Relaxed surfaces of Al6Ge5 (R-3c)

Miller indices refer to the conventional cell with roughly a = 11.5 Å, c = 11.7 Å. A slab's termination, or an adsorbate's site, needn't be the most stable one. Unless it was free, the lattice is the bulk crystal's, which may come from another functional.

A (01-12) slab (36 Al and 30 Ge atoms), relaxed in r2SCAN:
66
Lattice="7.6726 0 0 0 11.456 0 0 0 28.432" pbc="T T F"
Ge 0.06 1.94 7.127
Ge 3.897 3.788 7.127
Al 2.526 1.813 7.673
Al 6.362 3.915 7.673
Al 2.737 5.807 7.843
Ge 0.231 5.913 7.756
Ge 4.067 11.271 7.756
Al 6.573 11.377 7.843
Al 6.85 7.728 8.92
Al 3.014 9.456 8.92
Ge 4.351 7.341 9.106
Ge 0.515 9.843 9.106
Al 6.985 1.993 9.647
Al 3.149 3.735 9.647
Ge 5.059 0.144 10.133
Ge 1.222 5.584 10.133
Ge 1.545 2.142 10.84
Ge 5.382 3.586 10.84
Al 2.562 7.529 10.957
Al 6.398 9.655 10.957
Al 4.774 6.027 11.33
Al 0.937 11.157 11.33
Al 3.397 0.675 11.924
Al 7.234 5.053 11.924
Ge 6.513 7.611 12.453
Ge 2.677 9.573 12.453
Al 5.783 2.313 12.982
Al 1.947 3.415 12.982
Ge 2.931 5.74 13.123
Ge 6.767 11.444 13.123
Al 1.177 7.531 13.457
Al 5.014 9.653 13.457
Ge 3.555 1.743 14.216
Ge 7.391 3.985 14.216
Al 5.932 7.531 14.975
Al 2.096 9.653 14.975
Ge 4.179 5.74 15.309
Ge 0.342 11.444 15.309
Al 1.327 2.313 15.45
Al 5.163 3.415 15.45
Ge 0.597 7.611 15.979
Ge 4.433 9.573 15.979
Al 3.712 0.675 16.508
Al 7.549 5.053 16.508
Al 2.336 6.027 17.102
Al 6.172 11.157 17.102
Al 4.548 7.529 17.475
Al 0.711 9.655 17.475
Ge 5.564 2.142 17.592
Ge 1.728 3.586 17.592
Ge 2.051 0.144 18.299
Ge 5.887 5.584 18.299
Al 0.125 1.993 18.785
Al 3.961 3.735 18.785
Ge 2.759 7.341 19.326
Ge 6.595 9.843 19.326
Al 0.26 7.728 19.512
Al 4.096 9.456 19.512
Al 4.373 5.807 20.589
Al 0.537 11.377 20.589
Ge 6.879 5.913 20.676
Ge 3.042 11.271 20.676
Al 4.584 1.813 20.759
Al 0.748 3.915 20.759
Ge 7.049 1.94 21.305
Ge 3.213 3.788 21.305

A (10-11) slab (24 Al and 20 Ge atoms), relaxed in r2SCAN:
44
Lattice="7.6726 0 0 -0.8798 7.622 0 0 0 28.8138" pbc="T T F"
Ge 5.243 0.428 7.572
Ge 2.917 3.161 7.686
Al 5.663 2.947 7.817
Al 0.526 4.072 7.919
Ge 0.598 6.465 8.6
Al 3.025 0.861 8.724
Al 5.754 6.294 8.789
Ge 4.027 4.563 9.46
Al 5.797 0.884 10.036
Ge -0.171 2.754 10.03
Al 2.437 6.209 10.518
Al -0.051 5.168 10.786
Al 5.251 3.266 11.209
Ge 3.618 1.016 11.368
Ge 5.808 6.694 11.646
Al 1.452 2.191 11.81
Ge 1.831 4.626 12.529
Al 4.17 5.446 13.084
Ge 0.375 0.433 13.269
Ge 5.644 3.361 13.717
Al 3.761 1.534 13.885
Al 1.155 6.48 14.296
Al 0.359 3.828 14.518
Al 6.305 1.152 14.929
Ge 3.542 6.946 15.097
Ge 2.019 2.253 15.545
Al 5.016 4.862 15.73
Ge -0.317 5.682 16.285
Al 0.941 0.495 17.003
Ge 3.378 3.613 17.168
Ge 6.448 1.67 17.446
Al 3.936 7.042 17.605
Al 1.565 5.14 18.028
Al 6.749 4.099 18.296
Al 4.27 1.801 18.778
Ge 1.685 7.554 18.784
Ge 5.159 5.745 19.354
Al 3.432 4.014 20.025
Al 7.042 1.825 20.09
Ge 0.915 3.843 20.214
Al 0.988 6.236 20.895
Al 3.523 7.361 20.997
Ge 6.27 7.147 21.128
Ge 4.823 2.258 21.242

A (10-11) slab (24 Al and 20 Ge atoms), relaxed in r2SCAN:
44
Lattice="7.6726 0 0 -0.8798 7.622 0 0 0 28.8138" pbc="T T F"
Ge 5.149 0.526 7.561
Al 0.27 4.289 7.611
Al 5.806 2.917 7.988
Ge 2.219 3.024 8.301
Al 2.984 0.739 8.728
Ge 0.465 6.501 8.66
Al 5.626 6.402 8.754
Ge 3.993 4.493 9.33
Ge -0.038 2.8 9.944
Al 5.804 0.938 10.077
Al 2.424 6.157 10.528
Al -0.071 5.191 10.819
Al 5.31 3.395 11.146
Ge 3.62 0.98 11.396
Ge 5.758 6.649 11.661
Al 1.45 2.178 11.824
Ge 1.82 4.616 12.547
Al 4.118 5.461 13.142
Ge 0.37 0.409 13.266
Ge 5.634 3.344 13.641
Al 3.763 1.514 13.891
Al 1.178 6.482 14.298
Al 0.336 3.826 14.516
Al 6.303 1.172 14.923
Ge 3.553 6.964 15.173
Ge 2.024 2.276 15.548
Al 5.068 4.846 15.672
Ge -0.307 5.692 16.267
Al 0.944 0.508 16.99
Ge 3.428 3.659 17.153
Ge 6.446 1.705 17.418
Al 3.877 6.913 17.668
Al 1.585 5.116 17.995
Al 6.763 4.151 18.286
Al 4.262 1.748 18.737
Ge 1.552 7.508 18.87
Ge 5.193 5.815 19.484
Al 7.083 1.947 20.086
Al 3.56 3.905 20.06
Ge 1.049 3.807 20.153
Ge -0.705 7.284 20.513
Al 3.38 7.391 20.826
Al 1.243 6.019 21.203
Ge 4.918 2.16 21.252

A (21-31) slab (36 Al and 30 Ge atoms), relaxed in r2SCAN:
66
Lattice="7.6726 0 0 -2.6395 16.1361 0 0 0 24.2706" pbc="T T F"
Ge -1.159 8.73 6.701
Ge -0.213 3.878 7.049
Ge -1.048 15.781 7.385
Al 1.345 2.15 7.945
Al 0.758 9.703 7.949
Al 5.762 10.889 7.922
Al 0.995 14.498 7.858
Al 4.765 7.914 8.23
Ge 0.621 12.102 8.232
Al -1.857 13.436 8.174
Ge 0.927 5.492 8.401
Ge 3.62 2.67 8.807
Al 5.965 3.635 9.023
Al -0.438 7.468 9.033
Ge 2.71 8.745 9.136
Ge 2.834 14.997 9.441
Al 3.204 0.323 9.613
Al 3.05 5.033 9.6
Al -2.393 15.761 9.581
Ge 4.148 10.709 9.877
Al 2.478 12.567 10.02
Ge 5.299 6.009 10.103
Ge -0.175 2.056 10.541
Al -0.15 11.65 10.629
Ge -1.909 13.445 10.863
Al 2.238 2.846 11.027
Ge -0.265 9.089 11.062
Al 1.954 7.689 11.256
Al 5.565 0.445 11.464
Al 6.825 4.425 11.583
Ge -0.635 15.479 11.631
Ge 1.547 5.249 11.758
Al 5.17 10.036 12.058
Al 5.776 7.369 12.213
Ge 1.727 12.156 12.513
Ge 3.908 1.926 12.64
Al 4.121 12.98 12.688
Al 0.348 0.823 12.807
Al 1.32 9.716 13.015
Ge 3.538 8.316 13.209
Al 1.036 14.559 13.244
Ge 5.182 3.96 13.408
Al 3.423 5.755 13.641
Ge 3.449 15.349 13.73
Ge 5.647 11.395 14.168
Al 0.795 4.838 14.251
Ge -0.875 6.696 14.394
Al 2.709 0.946 14.657
Al 5.666 1.644 14.689
Al 0.223 12.372 14.671
Ge 0.44 2.408 14.83
Ge 0.563 8.66 15.135
Al 3.711 9.936 15.237
Al 4.981 13.77 15.248
Ge -0.347 14.735 15.463
Ge 2.346 11.913 15.869
Ge 2.652 5.303 16.039
Al -1.491 9.491 16.041
Al 5.13 3.969 16.096
Al 5.184 6.516 16.349
Al 2.515 7.702 16.322
Al 1.928 15.255 16.325
Al 2.279 2.907 16.413
Ge 4.322 1.624 16.886
Ge 3.486 13.527 17.222
Ge 4.433 8.675 17.57
